Relaxed surfaces of MgV2O5 (Cmcm)

Miller indices refer to the conventional cell with roughly a = 3.7 Å, b = 10.2 Å, c = 11.2 Å. A slab's termination, or an adsorbate's site, needn't be the most stable one. Unless it was free, the lattice is the bulk crystal's, which may come from another functional.

A (023) slab with OH added as an adsorbate (HMg12O61V24, net moment 0.4 μB), relaxed in r2SCAN with the first 56 atoms held:
98
Lattice="7.3383 0 0 1.8515 18.585 0 0 0 22.2396" pbc="T T F"
O 1.85 13.85 5.894
O 5.519 13.849 5.894
O 3.696 18.077 6.027
O 7.365 18.077 6.027
O 7.352 5.592 6.25
O 3.683 5.592 6.25
O 1.84 3.288 6.43
O 5.51 3.289 6.43
V 1.854 4.982 6.442
V 5.524 4.983 6.442
V 1.98 17.693 6.563
V 5.649 17.693 6.563
O 3.676 8.515 6.746
O 7.349 8.515 6.746
O 1.848 11.179 6.71
O 5.517 11.178 6.711
Mg 1.845 1.453 6.958
Mg 5.515 1.454 6.959
Mg 3.682 10.498 7.126
Mg 7.351 10.498 7.126
V 1.848 12.912 7.163
V 5.518 12.912 7.164
O 3.669 0.806 7.418
O 7.338 0.806 7.418
V 3.674 7.068 7.503
V 7.343 7.068 7.503
O 3.682 12.725 7.715
O 7.352 12.725 7.715
O 1.839 6.462 7.779
O 5.508 6.463 7.778
O 1.871 16.595 7.751
O 5.541 16.595 7.751
O 1.851 13.959 8.879
O 5.521 13.959 8.879
O 1.845 1.601 9.101
O 5.514 1.601 9.101
O 3.676 10.095 9.081
O 7.347 10.095 9.081
V 3.682 0.958 9.356
V 7.351 0.957 9.356
O 3.673 7.23 9.496
O 7.343 7.23 9.496
V 3.686 13.59 9.453
V 7.356 13.59 9.453
O 1.835 4.51 9.666
O 5.504 4.51 9.665
Mg 1.853 16.039 9.761
Mg 5.522 16.039 9.761
Mg 1.839 6.567 9.978
Mg 5.508 6.567 9.978
O 1.857 18.095 10.074
O 5.526 18.095 10.074
O 3.688 15.376 10.243
O 7.357 15.376 10.243
V 3.675 9.016 10.287
V 7.344 9.016 10.287
V 1.825 3.063 10.381
V 5.499 3.063 10.381
O 3.664 2.425 10.635
O 7.333 2.416 10.638
O 3.687 12.517 10.662
O 7.354 12.516 10.662
O 1.841 8.636 10.857
O 5.509 8.636 10.857
O 5.518 16.142 11.905
O 1.809 5.991 11.994
O 5.509 5.991 11.994
O 3.675 9.88 12.029
O 7.344 9.882 12.032
O 1.857 16.179 12.079
V 3.691 15.536 12.232
V 7.35 15.547 12.231
O 1.828 3.193 12.325
O 5.519 3.193 12.326
V 1.838 9.687 12.57
V 5.512 9.685 12.57
Mg 3.678 12.09 12.62
Mg 7.346 12.099 12.622
Mg 7.333 2.521 12.779
Mg 3.662 2.591 12.765
O 1.842 11.436 13.018
O 5.512 11.434 13.021
O 3.688 14.095 12.988
O 7.345 14.105 12.986
O 7.349 0.633 13.21
O 3.657 0.736 13.248
V 1.706 4.895 13.183
V 5.393 4.897 13.182
V 5.519 17.64 13.187
O 7.264 17.066 13.429
O 3.773 17.042 13.461
V 1.853 17.572 13.518
O 3.666 4.511 13.703
O 7.333 4.498 13.726
O 1.837 8.766 13.852
O 5.509 8.762 13.851
O 1.818 17.172 15.279
H 2.697 17.036 15.652

A (023) slab with OH added as an adsorbate (HMg12O61V24, net moment 0.4 μB), relaxed in r2SCAN with the first 56 atoms held:
98
Lattice="7.3383 0 0 1.8515 18.585 0 0 0 22.2396" pbc="T T F"
O 1.85 13.85 5.894
O 5.519 13.849 5.894
O 3.696 18.077 6.027
O 7.365 18.077 6.027
O 7.352 5.592 6.25
O 3.683 5.592 6.25
O 1.84 3.288 6.43
O 5.51 3.289 6.43
V 1.854 4.982 6.442
V 5.524 4.983 6.442
V 1.98 17.693 6.563
V 5.649 17.693 6.563
O 3.676 8.515 6.746
O 7.349 8.515 6.746
O 1.848 11.179 6.71
O 5.517 11.178 6.711
Mg 1.845 1.453 6.958
Mg 5.515 1.454 6.959
Mg 3.682 10.498 7.126
Mg 7.351 10.498 7.126
V 1.848 12.912 7.163
V 5.518 12.912 7.164
O 3.669 0.806 7.418
O 7.338 0.806 7.418
V 3.674 7.068 7.503
V 7.343 7.068 7.503
O 3.682 12.725 7.715
O 7.352 12.725 7.715
O 1.839 6.462 7.779
O 5.508 6.463 7.778
O 1.871 16.595 7.751
O 5.541 16.595 7.751
O 1.851 13.959 8.879
O 5.521 13.959 8.879
O 1.845 1.601 9.101
O 5.514 1.601 9.101
O 3.676 10.095 9.081
O 7.347 10.095 9.081
V 3.682 0.958 9.356
V 7.351 0.957 9.356
O 3.673 7.23 9.496
O 7.343 7.23 9.496
V 3.686 13.59 9.453
V 7.356 13.59 9.453
O 1.835 4.51 9.666
O 5.504 4.51 9.665
Mg 1.853 16.039 9.761
Mg 5.522 16.039 9.761
Mg 1.839 6.567 9.978
Mg 5.508 6.567 9.978
O 1.857 18.095 10.074
O 5.526 18.095 10.074
O 3.688 15.376 10.243
O 7.357 15.376 10.243
V 3.675 9.016 10.287
V 7.344 9.016 10.287
V 1.827 3.06 10.379
V 5.502 3.072 10.41
O 3.662 2.414 10.632
O 7.338 2.412 10.634
O 3.676 12.523 10.665
O 7.37 12.525 10.666
O 5.511 8.629 10.847
O 1.841 8.645 10.858
O 5.519 16.141 11.924
O 1.823 6.015 11.978
O 5.359 5.976 11.998
O 3.651 9.872 12.03
O 7.384 9.885 12.024
O 1.857 16.141 12.009
V 3.682 15.517 12.219
V 7.359 15.534 12.225
O 1.838 3.164 12.314
O 5.509 3.201 12.33
V 5.523 9.601 12.613
V 1.846 9.722 12.571
Mg 3.718 12.05 12.613
Mg 7.319 12.057 12.615
Mg 3.692 2.583 12.744
Mg 7.305 2.568 12.768
O 1.85 11.436 13.045
O 5.519 11.421 13.011
O 3.677 14.087 12.984
O 7.356 14.099 12.981
V 1.704 4.879 13.131
O 3.674 0.679 13.237
V 5.503 17.599 13.206
V 5.361 5.063 13.326
V 1.839 17.635 13.349
O 7.345 0.733 13.358
O 3.748 17.052 13.47
O 7.282 17.055 13.471
O 3.653 4.477 13.613
O 7.34 4.495 13.638
O 1.838 8.794 13.845
O 5.541 8.612 13.894
H 5.546 7.201 14.381
O 5.497 6.197 14.603

A (023) slab with OH added as an adsorbate (HMg12O61V24, net moment 1 μB), relaxed in r2SCAN+U with the first 32 atoms held:
98
Lattice="7.3453 0 0 1.8513 18.6005 0 0 0 22.255" pbc="T T F"
O 1.843 13.861 5.917
O 5.524 14.101 5.922
O 3.682 18.096 6.026
O 7.358 18.113 6.028
O 3.772 5.548 6.225
O 7.268 5.552 6.206
V 1.858 4.95 6.338
O 1.842 3.249 6.355
O 5.498 3.323 6.523
V 5.542 5 6.521
V 1.945 17.705 6.56
V 5.617 17.687 6.562
O 3.682 8.523 6.743
O 7.351 8.535 6.749
O 1.841 11.21 6.683
O 5.515 11.223 6.711
Mg 1.844 1.435 6.954
Mg 5.51 1.427 6.979
Mg 3.729 10.573 7.121
Mg 7.301 10.581 7.129
V 5.515 13.063 7.133
V 1.842 12.908 7.177
O 3.669 0.8 7.429
O 7.342 0.808 7.43
V 3.671 7.075 7.48
V 7.358 7.09 7.488
O 1.835 6.448 7.657
O 3.632 12.754 7.744
O 5.517 6.444 7.792
O 7.399 12.757 7.752
O 1.837 16.627 7.763
O 5.525 16.642 7.791
O 1.847 14.016 8.896
O 5.522 14.027 8.965
O 1.838 1.602 9.108
O 5.518 1.589 9.116
O 3.645 10.093 9.064
O 7.382 10.101 9.074
V 7.356 0.93 9.373
V 3.676 0.954 9.366
O 3.655 7.204 9.45
O 7.371 7.218 9.449
V 3.674 13.603 9.479
V 7.368 13.608 9.487
O 1.809 4.52 9.657
O 5.533 4.512 9.656
Mg 1.847 16.037 9.72
Mg 5.52 16.011 9.788
Mg 1.838 6.58 10.002
Mg 5.515 6.607 9.988
O 1.865 18.081 10.09
O 5.516 18.113 10.098
V 3.666 9.014 10.272
V 7.357 9.022 10.28
O 3.636 15.409 10.32
O 7.403 15.415 10.321
V 1.821 3.073 10.383
V 5.514 3.068 10.385
O 3.667 2.443 10.629
O 7.342 2.398 10.651
O 3.651 12.523 10.682
O 7.392 12.528 10.692
O 5.511 8.6 10.8
O 1.84 8.602 10.854
O 5.517 16.18 11.939
O 1.832 5.977 11.998
O 5.531 5.965 11.97
O 3.634 9.866 12.001
O 7.402 9.868 12.01
O 1.849 16.21 12.222
O 1.829 3.188 12.33
O 5.527 3.204 12.328
V 3.675 15.55 12.283
V 7.357 15.555 12.289
V 5.517 9.56 12.62
V 1.845 9.718 12.578
Mg 3.733 12.05 12.632
Mg 7.304 12.057 12.641
Mg 7.338 2.529 12.797
Mg 3.675 2.611 12.763
O 5.518 11.402 13.042
O 3.689 14.096 13.002
O 7.336 14.102 13.016
O 1.848 11.417 13.069
O 3.704 0.729 13.206
V 1.733 4.896 13.2
V 5.428 4.918 13.196
V 5.48 17.655 13.194
O 7.322 0.644 13.27
O 3.797 17.101 13.526
O 7.226 17.082 13.522
V 1.81 17.601 13.607
O 3.678 4.5 13.712
O 7.35 4.489 13.743
O 5.509 8.52 13.829
O 1.846 8.767 13.838
O 1.848 17.178 15.361
H 8.32 17.016 15.736

A (023) slab with O added as an adsorbate (Mg12O61V24, net moment 2 μB), relaxed in r2SCAN+U with the first 32 atoms held:
97
Lattice="7.3453 0 0 1.8513 18.6005 0 0 0 22.255" pbc="T T F"
O 1.843 13.861 5.917
O 5.524 14.101 5.922
O 3.682 18.096 6.026
O 7.358 18.113 6.028
O 3.772 5.548 6.225
O 7.268 5.552 6.206
V 1.858 4.95 6.338
O 1.842 3.249 6.355
O 5.498 3.323 6.523
V 5.542 5 6.521
V 1.945 17.705 6.56
V 5.617 17.687 6.562
O 3.682 8.523 6.743
O 7.351 8.535 6.749
O 1.841 11.21 6.683
O 5.515 11.223 6.711
Mg 1.844 1.435 6.954
Mg 5.51 1.427 6.979
Mg 3.729 10.573 7.121
Mg 7.301 10.581 7.129
V 5.515 13.063 7.133
V 1.842 12.908 7.177
O 3.669 0.8 7.429
O 7.342 0.808 7.43
V 3.671 7.075 7.48
V 7.358 7.09 7.488
O 1.835 6.448 7.657
O 3.632 12.754 7.744
O 5.517 6.444 7.792
O 7.399 12.757 7.752
O 1.837 16.627 7.763
O 5.525 16.642 7.791
O 1.847 14.012 8.895
O 5.521 14.027 8.968
O 1.837 1.598 9.111
O 5.52 1.585 9.119
O 3.644 10.095 9.063
O 7.381 10.105 9.073
V 7.356 0.922 9.378
V 3.676 0.955 9.368
O 3.655 7.204 9.448
O 7.371 7.221 9.446
V 3.673 13.599 9.482
V 7.369 13.604 9.489
O 1.794 4.519 9.655
O 5.551 4.509 9.654
Mg 1.848 16.033 9.704
Mg 5.519 16.008 9.786
Mg 1.836 6.582 10.001
Mg 5.516 6.609 9.986
O 1.865 18.072 10.097
O 5.515 18.114 10.103
V 3.666 9.017 10.272
V 7.357 9.025 10.279
O 3.629 15.406 10.32
O 7.411 15.415 10.317
V 1.816 3.074 10.383
V 5.52 3.068 10.387
O 3.668 2.454 10.621
O 7.343 2.385 10.66
O 3.647 12.522 10.687
O 7.392 12.529 10.697
O 5.511 8.603 10.796
O 1.84 8.605 10.851
O 5.516 16.169 11.927
O 1.833 5.985 11.992
O 5.531 5.97 11.962
O 3.634 9.867 12
O 7.402 9.87 12.009
O 1.827 3.198 12.329
O 5.532 3.212 12.329
V 3.674 15.539 12.281
V 7.364 15.55 12.279
O 1.852 16.179 12.275
V 5.518 9.56 12.619
V 1.845 9.719 12.578
Mg 3.734 12.049 12.641
Mg 7.302 12.061 12.652
Mg 7.341 2.532 12.815
Mg 3.675 2.636 12.757
O 5.518 11.398 13.044
O 3.712 14.092 13.014
O 7.324 14.106 13.025
O 1.846 11.417 13.071
V 5.483 17.676 13.141
O 3.69 0.743 13.155
V 1.733 4.908 13.198
V 5.432 4.93 13.194
O 7.338 0.662 13.331
O 7.255 17.148 13.414
O 3.78 17.14 13.454
O 3.68 4.512 13.705
O 7.351 4.506 13.744
V 1.808 17.609 13.675
O 5.51 8.514 13.823
O 1.846 8.764 13.836
O 1.838 17.38 15.235

A (023) slab with O2H added as an adsorbate (HMg12O62V24, net moment 1 μB), relaxed in r2SCAN+U with the first 32 atoms held:
99
Lattice="7.3453 0 0 1.8513 18.6005 0 0 0 22.255" pbc="T T F"
O 1.843 13.861 5.917
O 5.524 14.101 5.922
O 3.682 18.096 6.026
O 7.358 18.113 6.028
O 3.772 5.548 6.225
O 7.268 5.552 6.206
V 1.858 4.95 6.338
O 1.842 3.249 6.355
O 5.498 3.323 6.523
V 5.542 5 6.521
V 1.945 17.705 6.56
V 5.617 17.687 6.562
O 3.682 8.523 6.743
O 7.351 8.535 6.749
O 1.841 11.21 6.683
O 5.515 11.223 6.711
Mg 1.844 1.435 6.954
Mg 5.51 1.427 6.979
Mg 3.729 10.573 7.121
Mg 7.301 10.581 7.129
V 5.515 13.063 7.133
V 1.842 12.908 7.177
O 3.669 0.8 7.429
O 7.342 0.808 7.43
V 3.671 7.075 7.48
V 7.358 7.09 7.488
O 1.835 6.448 7.657
O 3.632 12.754 7.744
O 5.517 6.444 7.792
O 7.399 12.757 7.752
O 1.837 16.627 7.763
O 5.525 16.642 7.791
O 1.847 14.016 8.897
O 5.522 14.026 8.964
O 1.839 1.601 9.108
O 5.517 1.588 9.117
O 3.644 10.093 9.064
O 7.381 10.1 9.073
V 3.675 0.95 9.368
V 7.356 0.932 9.373
O 3.655 7.205 9.449
O 7.37 7.218 9.449
V 3.675 13.603 9.479
V 7.369 13.607 9.487
O 1.815 4.521 9.656
O 5.527 4.512 9.655
Mg 1.847 16.038 9.725
Mg 5.522 16.011 9.787
Mg 1.838 6.581 10.001
Mg 5.514 6.607 9.988
O 1.864 18.084 10.092
O 5.516 18.109 10.1
V 3.666 9.015 10.272
V 7.357 9.021 10.28
O 3.641 15.408 10.317
O 7.401 15.414 10.321
V 1.823 3.074 10.381
V 5.511 3.068 10.385
O 3.667 2.437 10.631
O 7.342 2.404 10.647
O 3.65 12.523 10.683
O 7.39 12.526 10.692
O 5.511 8.601 10.8
O 1.84 8.602 10.854
O 5.519 16.174 11.949
O 1.835 5.979 11.998
O 5.525 5.966 11.969
O 3.634 9.866 12.001
O 7.402 9.869 12.011
O 1.851 16.209 12.211
O 1.831 3.194 12.327
O 5.523 3.204 12.328
V 3.675 15.545 12.278
V 7.361 15.552 12.289
V 5.517 9.561 12.621
V 1.845 9.717 12.579
Mg 3.732 12.052 12.634
Mg 7.304 12.057 12.642
Mg 7.339 2.543 12.793
Mg 3.672 2.603 12.766
O 5.517 11.401 13.042
O 3.687 14.095 13.008
O 7.348 14.1 13.016
O 1.847 11.415 13.071
O 3.692 0.719 13.214
V 1.735 4.899 13.2
V 5.425 4.918 13.194
V 5.496 17.645 13.209
O 7.334 0.662 13.269
O 3.781 17.099 13.505
O 7.242 17.092 13.506
V 1.834 17.619 13.589
O 3.678 4.499 13.717
O 7.349 4.494 13.74
O 5.509 8.521 13.831
O 1.846 8.765 13.839
O 9.062 17.273 15.362
O 2.936 17.469 16.12
H 2.563 17.411 17.011

A (023) slab with O2H added as an adsorbate (HMg12O62V24, net moment 1 μB), relaxed in r2SCAN+U with the first 32 atoms held:
99
Lattice="7.3453 0 0 1.8513 18.6005 0 0 0 22.255" pbc="T T F"
O 1.843 13.861 5.917
O 5.524 14.101 5.922
O 3.682 18.096 6.026
O 7.358 18.113 6.028
O 3.772 5.548 6.225
O 7.268 5.552 6.206
V 1.858 4.95 6.338
O 1.842 3.249 6.355
O 5.498 3.323 6.523
V 5.542 5 6.521
V 1.945 17.705 6.56
V 5.617 17.687 6.562
O 3.682 8.523 6.743
O 7.351 8.535 6.749
O 1.841 11.21 6.683
O 5.515 11.223 6.711
Mg 1.844 1.435 6.954
Mg 5.51 1.427 6.979
Mg 3.729 10.573 7.121
Mg 7.301 10.581 7.129
V 5.515 13.063 7.133
V 1.842 12.908 7.177
O 3.669 0.8 7.429
O 7.342 0.808 7.43
V 3.671 7.075 7.48
V 7.358 7.09 7.488
O 1.835 6.448 7.657
O 3.632 12.754 7.744
O 5.517 6.444 7.792
O 7.399 12.757 7.752
O 1.837 16.627 7.763
O 5.525 16.642 7.791
O 1.848 14.017 8.896
O 5.523 14.028 8.965
O 1.838 1.602 9.108
O 5.516 1.588 9.118
O 3.647 10.096 9.064
O 7.379 10.101 9.074
V 3.674 0.949 9.368
V 7.355 0.934 9.374
O 3.655 7.206 9.448
O 7.371 7.217 9.449
V 3.675 13.605 9.478
V 7.37 13.606 9.487
O 1.82 4.52 9.656
O 5.52 4.509 9.653
Mg 1.85 16.041 9.718
Mg 5.523 16.013 9.787
Mg 1.839 6.58 10
Mg 5.513 6.606 9.988
O 1.864 18.083 10.089
O 5.514 18.108 10.101
V 3.668 9.016 10.272
V 7.356 9.021 10.281
O 3.639 15.41 10.316
O 7.406 15.416 10.32
V 1.823 3.074 10.382
V 5.507 3.067 10.387
O 3.665 2.433 10.633
O 7.34 2.408 10.646
O 3.648 12.527 10.684
O 7.393 12.527 10.692
O 5.512 8.598 10.8
O 1.841 8.604 10.853
O 5.522 16.168 11.945
O 1.834 5.983 11.998
O 5.52 5.962 11.969
O 3.634 9.865 12.001
O 7.403 9.869 12.011
O 1.85 16.21 12.221
O 1.83 3.195 12.327
O 5.517 3.198 12.331
V 3.676 15.538 12.279
V 7.368 15.542 12.284
V 5.518 9.557 12.624
V 1.846 9.715 12.578
Mg 3.732 12.049 12.633
Mg 7.305 12.047 12.64
Mg 7.337 2.548 12.792
Mg 3.665 2.596 12.774
O 5.517 11.402 13.042
O 3.688 14.091 13.02
O 7.354 14.094 13.019
O 1.848 11.413 13.072
O 3.663 0.708 13.221
O 7.342 0.659 13.23
V 1.732 4.901 13.199
V 5.419 4.915 13.195
V 5.523 17.634 13.208
O 3.79 17.074 13.507
O 7.246 17.087 13.515
V 1.852 17.625 13.589
O 3.673 4.497 13.717
O 7.346 4.493 13.734
O 5.511 8.519 13.835
O 1.845 8.762 13.837
O 9.057 17.345 15.381
O 2.909 17.666 16.119
H 3.196 16.783 16.391

A (023) slab with O2H added as an adsorbate (HMg12O62V24, net moment 1 μB), relaxed in r2SCAN+U with the first 32 atoms held:
99
Lattice="7.3453 0 0 1.8513 18.6005 0 0 0 22.255" pbc="T T F"
O 1.843 13.861 5.917
O 5.524 14.101 5.922
O 3.682 18.096 6.026
O 7.358 18.113 6.028
O 3.772 5.548 6.225
O 7.268 5.552 6.206
V 1.858 4.95 6.338
O 1.842 3.249 6.355
O 5.498 3.323 6.523
V 5.542 5 6.521
V 1.945 17.705 6.56
V 5.617 17.687 6.562
O 3.682 8.523 6.743
O 7.351 8.535 6.749
O 1.841 11.21 6.683
O 5.515 11.223 6.711
Mg 1.844 1.435 6.954
Mg 5.51 1.427 6.979
Mg 3.729 10.573 7.121
Mg 7.301 10.581 7.129
V 5.515 13.063 7.133
V 1.842 12.908 7.177
O 3.669 0.8 7.429
O 7.342 0.808 7.43
V 3.671 7.075 7.48
V 7.358 7.09 7.488
O 1.835 6.448 7.657
O 3.632 12.754 7.744
O 5.517 6.444 7.792
O 7.399 12.757 7.752
O 1.837 16.627 7.763
O 5.525 16.642 7.791
O 1.848 14.016 8.896
O 5.523 14.027 8.963
O 1.839 1.604 9.108
O 5.516 1.591 9.117
O 3.645 10.094 9.065
O 7.38 10.099 9.073
V 7.356 0.935 9.372
V 3.675 0.952 9.367
O 7.37 7.218 9.45
O 3.655 7.206 9.45
V 3.675 13.606 9.477
V 7.369 13.608 9.485
O 1.814 4.523 9.658
O 5.526 4.511 9.659
Mg 1.849 16.042 9.727
Mg 5.521 16.012 9.785
Mg 1.838 6.582 10.003
Mg 5.514 6.607 9.991
O 1.864 18.086 10.087
O 5.516 18.112 10.1
V 3.666 9.016 10.273
V 7.356 9.022 10.282
O 3.641 15.41 10.313
O 7.402 15.416 10.317
V 1.822 3.075 10.382
V 5.51 3.068 10.389
O 3.666 2.439 10.632
O 7.341 2.404 10.65
O 3.651 12.532 10.687
O 7.39 12.527 10.689
O 5.511 8.601 10.803
O 1.84 8.604 10.856
O 5.516 16.172 11.94
O 1.829 5.98 12.002
O 5.528 5.96 11.973
O 3.633 9.871 12.001
O 7.402 9.873 12.011
O 1.854 16.21 12.2
O 1.828 3.194 12.328
O 5.523 3.194 12.334
V 3.673 15.547 12.278
V 7.365 15.558 12.281
V 5.517 9.568 12.622
V 1.846 9.722 12.579
Mg 3.731 12.057 12.632
Mg 7.304 12.06 12.637
Mg 7.341 2.534 12.794
Mg 3.667 2.605 12.769
O 5.517 11.411 13.041
O 3.677 14.103 13.027
O 7.351 14.106 13.008
O 1.847 11.421 13.071
O 7.357 0.632 13.238
O 3.656 0.725 13.222
V 1.731 4.898 13.202
V 5.423 4.911 13.198
V 5.513 17.649 13.195
O 3.803 17.068 13.539
O 7.238 17.11 13.497
V 1.837 17.605 13.617
O 3.675 4.499 13.716
O 7.348 4.487 13.742
O 5.509 8.534 13.835
O 1.847 8.771 13.839
O 1.82 16.181 15.239
H 2.74 15.923 15.414
O 1.854 17.612 15.499

A (023) slab with O2H added as an adsorbate (HMg12O62V24, net moment 1 μB), relaxed in r2SCAN+U with the first 32 atoms held:
99
Lattice="7.3453 0 0 1.8513 18.6005 0 0 0 22.255" pbc="T T F"
O 1.843 13.861 5.917
O 5.524 14.101 5.922
O 3.682 18.096 6.026
O 7.358 18.113 6.028
O 3.772 5.548 6.225
O 7.268 5.552 6.206
V 1.858 4.95 6.338
O 1.842 3.249 6.355
O 5.498 3.323 6.523
V 5.542 5 6.521
V 1.945 17.705 6.56
V 5.617 17.687 6.562
O 3.682 8.523 6.743
O 7.351 8.535 6.749
O 1.841 11.21 6.683
O 5.515 11.223 6.711
Mg 1.844 1.435 6.954
Mg 5.51 1.427 6.979
Mg 3.729 10.573 7.121
Mg 7.301 10.581 7.129
V 5.515 13.063 7.133
V 1.842 12.908 7.177
O 3.669 0.8 7.429
O 7.342 0.808 7.43
V 3.671 7.075 7.48
V 7.358 7.09 7.488
O 1.835 6.448 7.657
O 3.632 12.754 7.744
O 5.517 6.444 7.792
O 7.399 12.757 7.752
O 1.837 16.627 7.763
O 5.525 16.642 7.791
O 1.848 14.016 8.896
O 5.522 14.027 8.964
O 1.839 1.601 9.108
O 5.516 1.588 9.117
O 3.645 10.094 9.064
O 7.38 10.101 9.073
V 3.675 0.95 9.368
V 7.356 0.934 9.373
O 3.655 7.206 9.449
O 7.37 7.218 9.449
V 3.675 13.604 9.478
V 7.369 13.608 9.487
O 1.817 4.522 9.656
O 5.524 4.512 9.655
Mg 1.848 16.04 9.723
Mg 5.521 16.012 9.787
Mg 1.838 6.581 10.001
Mg 5.514 6.607 9.989
O 1.865 18.084 10.089
O 5.516 18.109 10.101
V 3.666 9.016 10.272
V 7.356 9.022 10.28
O 3.639 15.408 10.317
O 7.403 15.416 10.32
V 1.823 3.075 10.381
V 5.51 3.069 10.385
O 3.666 2.437 10.631
O 7.341 2.408 10.645
O 3.65 12.524 10.682
O 7.391 12.528 10.691
O 5.511 8.601 10.8
O 1.84 8.603 10.854
O 5.517 16.169 11.947
O 1.836 5.98 11.998
O 5.524 5.965 11.969
O 3.634 9.867 12.002
O 7.402 9.869 12.011
O 1.854 16.209 12.216
O 1.831 3.194 12.327
O 5.521 3.203 12.328
V 3.675 15.538 12.28
V 7.363 15.553 12.287
V 5.517 9.562 12.621
V 1.845 9.717 12.578
Mg 3.732 12.047 12.63
Mg 7.304 12.057 12.64
Mg 7.337 2.548 12.793
Mg 3.671 2.601 12.769
O 5.518 11.403 13.042
O 3.684 14.089 13.013
O 7.349 14.101 13.018
O 1.847 11.415 13.071
O 3.683 0.713 13.204
O 7.335 0.658 13.235
V 1.735 4.9 13.2
V 5.423 4.918 13.195
V 5.49 17.639 13.207
O 3.784 17.075 13.525
O 7.239 17.088 13.505
V 1.829 17.624 13.589
O 3.676 4.5 13.716
O 7.349 4.495 13.736
O 5.509 8.523 13.832
O 1.846 8.765 13.838
O 9.039 17.351 15.381
O 2.892 17.666 16.119
H 3.104 16.8 16.492

A (023) slab with OH added as an adsorbate (HMg12O61V24, net moment 1 μB), relaxed in r2SCAN+U with the first 32 atoms held:
98
Lattice="7.3453 0 0 1.8513 18.6005 0 0 0 22.255" pbc="T T F"
O 1.843 13.861 5.917
O 5.524 14.101 5.922
O 3.682 18.096 6.026
O 7.358 18.113 6.028
O 3.772 5.548 6.225
O 7.268 5.552 6.206
V 1.858 4.95 6.338
O 1.842 3.249 6.355
O 5.498 3.323 6.523
V 5.542 5 6.521
V 1.945 17.705 6.56
V 5.617 17.687 6.562
O 3.682 8.523 6.743
O 7.351 8.535 6.749
O 1.841 11.21 6.683
O 5.515 11.223 6.711
Mg 1.844 1.435 6.954
Mg 5.51 1.427 6.979
Mg 3.729 10.573 7.121
Mg 7.301 10.581 7.129
V 5.515 13.063 7.133
V 1.842 12.908 7.177
O 3.669 0.8 7.429
O 7.342 0.808 7.43
V 3.671 7.075 7.48
V 7.358 7.09 7.488
O 1.835 6.448 7.657
O 3.632 12.754 7.744
O 5.517 6.444 7.792
O 7.399 12.757 7.752
O 1.837 16.627 7.763
O 5.525 16.642 7.791
O 1.848 14.016 8.898
O 5.522 14.019 8.955
O 1.841 1.59 9.105
O 5.517 1.601 9.123
O 3.661 10.095 9.069
O 7.373 10.099 9.074
V 3.683 0.95 9.369
V 7.35 0.942 9.373
O 3.656 7.219 9.449
O 7.367 7.223 9.457
V 3.677 13.604 9.472
V 7.367 13.61 9.48
O 1.823 4.511 9.626
O 5.543 4.54 9.707
Mg 1.848 16.05 9.76
Mg 5.522 16.023 9.772
Mg 1.842 6.557 9.977
Mg 5.506 6.592 10.002
O 1.854 18.096 10.104
O 5.53 18.107 10.104
V 3.671 9.017 10.275
V 7.359 9.021 10.279
O 3.663 15.403 10.303
O 7.379 15.411 10.306
V 1.827 3.069 10.368
V 5.515 3.082 10.424
O 3.666 2.433 10.625
O 7.348 2.409 10.641
O 3.649 12.517 10.672
O 7.394 12.523 10.682
O 5.516 8.609 10.826
O 1.844 8.63 10.854
O 1.843 6.008 11.958
O 5.369 5.988 12.018
O 3.648 9.863 12.018
O 7.396 9.872 12.016
O 5.515 16.169 11.961
O 1.855 16.162 12.097
O 1.837 3.176 12.306
O 5.514 3.204 12.337
V 3.676 15.526 12.267
V 7.362 15.546 12.274
V 5.526 9.588 12.618
V 1.848 9.72 12.575
Mg 3.724 12.059 12.61
Mg 7.319 12.074 12.62
Mg 3.693 2.583 12.745
Mg 7.314 2.564 12.782
O 5.522 11.408 13.007
O 3.685 14.079 13.006
O 7.348 14.097 13.015
V 1.708 4.888 13.13
O 1.85 11.42 13.06
O 3.68 0.685 13.224
V 5.483 17.615 13.235
V 5.37 5.065 13.341
O 7.349 0.756 13.408
V 1.83 17.66 13.423
O 7.26 17.064 13.524
O 3.658 4.476 13.619
O 7.345 4.502 13.64
O 3.764 17.051 13.556
O 1.842 8.778 13.841
O 5.543 8.594 13.901
H 5.54 7.203 14.383
O 5.498 6.195 14.62
